Relaxed structures: P63/mmc Hf(10-11) on Fm-3m TiN(100)

3 cells of Hf(10-11) on 6 of TiN(100), with [2-1-1-3] along [011]; the film is strained by +1.9% and −3.6% in the plane and +0.5% along its normal. The learned potential PET-MAD placed the film on the substrate, for up to three pairs of terminations. DFT then relaxed up to 6 Å on each side of the interface, with the rest of the substrate held and the rest of the film rigid, and the same atoms of each slab alone.

The interface (Hf30N36Ti36), relaxed in r2SCAN+rVV10:
102
Lattice="-5.9858 0 0 -2.9929 -8.9787 0 0 0 35.84" pbc="T T F"
N -5.984 -5.986 6.533
N -2.991 -5.986 6.533
N -5.984 -2.993 6.533
N -2.991 -2.993 6.533
N -5.984 0 6.533
N -2.991 0 6.533
Ti -7.482 -7.485 6.716
Ti -4.489 -7.485 6.716
Ti -7.482 -4.492 6.716
Ti -4.489 -4.492 6.716
Ti -4.489 -1.499 6.716
Ti -1.496 -1.499 6.716
N -7.482 -7.484 8.697
N -4.49 -7.484 8.697
Ti -5.988 -5.988 8.717
Ti -2.995 -5.988 8.717
N -4.49 -4.491 8.697
N -1.497 -4.491 8.697
Ti -5.988 -2.995 8.717
Ti -2.995 -2.995 8.717
N -4.49 -1.498 8.697
N -1.497 -1.498 8.697
Ti -2.995 -0.002 8.717
Ti -0.002 -0.002 8.717
Ti -7.485 -7.482 10.797
Ti -4.492 -7.482 10.797
N -5.986 -5.987 10.826
N -2.993 -5.987 10.826
Ti -4.492 -4.49 10.797
Ti -1.499 -4.49 10.797
N -5.986 -2.994 10.826
N -2.993 -2.994 10.826
Ti -4.492 -1.497 10.797
Ti -1.499 -1.497 10.797
N -2.993 -0.001 10.826
N -0.001 -0.001 10.826
Ti -5.989 -8.977 12.924
N -7.487 -7.482 12.91
N -4.492 -7.483 12.907
Ti -5.995 -5.985 12.924
Ti -2.997 -5.985 12.925
N -4.489 -4.49 12.908
N -1.499 -4.49 12.908
Ti -5.984 -2.995 12.927
Ti -2.985 -2.994 12.923
N -4.491 -1.497 12.908
N -1.497 -1.496 12.909
Ti -0.002 -0.001 12.922
N -2.996 -8.977 15.015
Ti -4.502 -7.479 15.044
N -5.992 -5.985 15.014
N -3 -5.986 15.02
Ti -4.49 -4.49 15.04
Ti -1.497 -4.488 15.038
N -5.981 -2.992 15.017
N -2.989 -2.995 15.02
Ti -4.484 -1.5 15.044
Ti -1.492 -1.49 15.046
N -2.997 -0.001 15.013
Ti -7.492 -7.489 15.05
Ti -6.033 -5.978 17.048
Ti -3.012 -5.976 17.05
Ti -5.955 -3.011 17.047
Ti -3.004 -8.976 17.053
Ti -2.945 -2.994 17.051
Ti -3.013 0.001 17.053
N -7.537 -7.481 17.194
N -4.538 -7.472 17.154
N -7.474 -4.493 17.2
N -4.479 -4.489 17.159
N -4.461 -1.502 17.159
N -1.459 -1.496 17.17
Hf -4.789 -7.423 19.318
Hf -4.426 -4.46 19.337
Hf -4.299 -1.518 19.342
Hf -1.289 -1.46 19.336
Hf -7.783 -7.544 19.416
Hf -7.403 -4.524 19.447
Hf -3.256 -5.737 21.743
Hf -2.524 -2.756 21.758
Hf -4.265 -8.681 21.893
Hf -6.274 -6.345 22.018
Hf -5.499 -3.349 22.034
Hf -4.276 -0.336 22.137
Hf -2.579 -7.475 24.169
Hf -1.581 -4.482 24.169
Hf -0.584 -1.489 24.169
Hf -5.606 -8.246 24.559
Hf -4.608 -5.253 24.559
Hf -3.611 -2.26 24.559
Hf -6.838 -6.329 26.602
Hf -5.84 -3.336 26.602
Hf -4.842 -0.343 26.602
Hf -3.853 -7.046 27.061
Hf -2.855 -4.053 27.061
Hf -1.857 -1.06 27.061
Hf -6.191 -8.161 28.978
Hf -5.193 -5.168 28.978
Hf -4.196 -2.175 28.978
Hf -3.159 -8.885 29.335
Hf -2.161 -5.892 29.335
Hf -1.163 -2.899 29.335

The strained slab of P63/mmc Hf(10-11) alone (Hf30), relaxed in r2SCAN+rVV10:
30
Lattice="-5.9858 0 0 -2.9929 -8.9787 0 0 0 23.04" pbc="T T F"
Hf -5.096 -6.792 6.53
Hf -4.098 -3.799 6.53
Hf -3.101 -0.806 6.53
Hf -8.043 -7.507 6.917
Hf -7.044 -4.514 6.917
Hf -6.047 -1.521 6.917
Hf -4.409 -8.639 8.867
Hf -3.412 -5.646 8.867
Hf -2.413 -2.654 8.867
Hf -6.397 -6.37 9.256
Hf -5.399 -3.377 9.256
Hf -4.402 -0.384 9.256
Hf -2.587 -7.458 11.321
Hf -1.589 -4.465 11.321
Hf -0.592 -1.472 11.321
Hf -5.614 -8.229 11.711
Hf -4.617 -5.236 11.711
Hf -3.619 -2.244 11.711
Hf -6.846 -6.312 13.754
Hf -5.848 -3.319 13.754
Hf -4.85 -0.326 13.754
Hf -3.861 -7.029 14.214
Hf -2.863 -4.037 14.214
Hf -1.866 -1.044 14.214
Hf -6.199 -8.144 16.131
Hf -5.202 -5.151 16.131
Hf -4.204 -2.158 16.131
Hf -3.167 -8.869 16.487
Hf -2.169 -5.876 16.487
Hf -1.172 -2.883 16.487
